Relaxed point defects in SmNiSi3 (I4mm)

Each is one defect in a periodic cell, named by the atoms that it adds and removes. Nearby atoms may have rearranged, and its site needn't be the most stable one. Unless it was free, the lattice is the bulk crystal's, which may come from another functional.

One Sm vacancy (Ni10Si30Sm9), relaxed in r2SCAN:
49
Lattice="-8.2882 4.1441 0 -4.1441 -8.2882 0 4.1441 0 9.3675" pbc="T T T"
Si -6.133 -6.28 0.772
Si -10.422 -2.149 0.763
Si -1.998 -1.998 0.774
Si -6.287 2.139 0.772
Si -6.212 -2.075 0.853
Si -4.122 -6.272 2.207
Si -10.412 -4.153 2.203
Si -2.069 -4.155 2.248
Si -2.008 0.014 2.202
Si -8.289 2.127 2.205
Si -4.134 2.074 2.249
Si -6.227 -4.191 2.257
Si -8.324 -2.056 2.257
Si -4.094 -2.085 2.257
Si -6.197 0.039 2.26
Ni -4.143 -4.173 3.227
Ni -8.316 -4.14 3.23
Ni -8.282 0.03 3.229
Ni -4.106 0 3.227
Ni 0.007 0 3.29
Sm -2.055 -2.062 4.649
Sm -2.073 -6.224 4.677
Sm -6.211 -2.077 4.658
Sm -6.218 2.087 4.676
Sm -2.063 2.063 4.675
Si 0.005 -4.168 5.498
Si -8.285 -4.143 5.488
Si -4.165 -4.146 5.497
Si -4.131 0.026 5.498
Si 0.034 -0.004 5.542
Si -4.139 -6.211 6.936
Si -2.073 -4.128 6.93
Si -4.125 -2.065 6.925
Si -0.009 -2.093 6.944
Si -6.204 0 6.918
Si -2.059 -0.013 6.944
Si -6.282 -4.145 7.006
Si -8.28 -2.144 7.007
Si 2.165 0.003 7.029
Si -4.142 2.148 7.011
Ni -2.082 -6.182 7.902
Ni -6.181 -2.052 7.891
Ni -2.071 -2.075 7.936
Ni 2.054 -2.097 7.903
Ni -2.051 2.049 7.901
Sm -4.14 -4.156 9.36
Sm 0.02 -4.143 9.364
Sm -4.154 -0.001 9.363
Sm 0.005 0.014 9.362

One Ni vacancy (Ni9Si30Sm10), relaxed in r2SCAN:
49
Lattice="-8.2882 4.1441 0 -4.1441 -8.2882 0 4.1441 0 9.3675" pbc="T T T"
Si -6.219 -6.228 0.829
Si -10.371 -2.067 0.827
Si -6.218 -2.071 0.828
Si -2.066 -2.08 0.823
Si -6.212 2.082 0.828
Si -6.234 -4.154 2.24
Si -2.073 -4.145 2.236
Si -8.303 -2.053 2.243
Si -4.135 -2.087 2.237
Si -6.197 0.011 2.235
Si -4.144 2.069 2.23
Si -4.143 -6.322 2.272
Si -10.467 -4.139 2.271
Si -0.007 -1.965 2.27
Si -1.973 -0.01 2.264
Ni -4.153 -4.174 3.222
Ni -8.321 -4.137 3.218
Ni -8.281 0.034 3.221
Ni -4.113 -0.008 3.22
Sm -6.211 -6.225 4.641
Sm -2.083 -6.219 4.647
Sm -6.217 -2.069 4.64
Sm -6.223 2.076 4.643
Sm -2.068 -2.066 4.652
Si -8.286 -4.146 5.492
Si -4.142 -4.141 5.498
Si -0.003 -4.143 5.497
Si -4.149 -0.004 5.496
Si -0.008 0 5.549
Si -4.143 -6.199 6.946
Si -6.221 -4.137 6.918
Si -2.071 -4.146 6.938
Si -8.285 -2.058 6.918
Si -4.152 -2.085 6.933
Si -0.002 -2.092 6.943
Si -6.208 -0.005 6.936
Si -2.094 0.006 6.946
Si 2.08 -0.004 6.927
Si -4.143 2.064 6.919
Ni -2.065 -6.221 7.92
Ni -6.222 -2.073 7.922
Ni -2.079 -2.072 7.918
Ni 2.077 -2.076 7.918
Ni -2.076 2.084 7.92
Sm -8.288 -4.145 9.288
Sm 0.027 -0.017 9.321
Sm -0.017 -4.172 9.353
Sm -4.174 -4.127 9.355
Sm -4.129 0.025 9.354

One Si vacancy (Ni10Si29Sm10), relaxed in r2SCAN:
49
Lattice="-8.2882 4.1441 0 -4.1441 -8.2882 0 4.1441 0 9.3675" pbc="T T T"
Si -6.126 -6.223 0.843
Si -10.456 -2.065 0.832
Si -6.249 -2.097 0.822
Si -2.066 -2.075 0.817
Si -6.181 2.093 0.827
Si -8.382 -2.082 2.217
Si -4.159 -2.039 2.247
Si -6.216 -0.008 2.247
Si -8.271 2.038 2.245
Si -4.052 2.084 2.222
Si -6.16 -4.197 2.261
Si -2.14 -4.182 2.264
Si -10.417 -4.082 2.259
Si -2.006 0.03 2.266
Ni -8.289 -4.141 3.203
Ni -8.308 -0.033 3.212
Ni -4.124 0.031 3.216
Ni -4.151 -4.006 3.294
Ni 0.009 -0.14 3.291
Sm -6.184 -6.219 4.626
Sm -2.102 -6.214 4.624
Sm -6.229 -2.064 4.638
Sm -6.205 2.066 4.643
Sm -2.073 -2.071 4.653
Si -4.15 -4.151 5.502
Si -8.288 -4.142 5.476
Si -0.009 -4.146 5.486
Si -4.137 0 5.493
Si 0.011 0.006 5.497
Si -4.14 -6.217 6.942
Si -2.063 -4.153 6.935
Si -6.225 -4.143 6.928
Si -8.304 -2.069 6.928
Si -4.158 -2.068 6.933
Si 0.002 -2.086 6.934
Si -6.222 -0.002 6.928
Si -2.063 0.003 6.927
Si 2.09 0.005 6.93
Si -4.13 2.081 6.922
Ni -2.077 -6.219 7.924
Ni -6.226 -2.07 7.909
Ni -2.078 -2.07 7.912
Ni 2.079 -2.073 7.906
Ni -2.068 2.069 7.918
Sm -4.147 -4.143 9.34
Sm -4.129 0.006 9.338
Sm -0.012 -0.011 9.34
Sm -0.005 -4.133 9.354
Sm -4.138 4.132 9.353
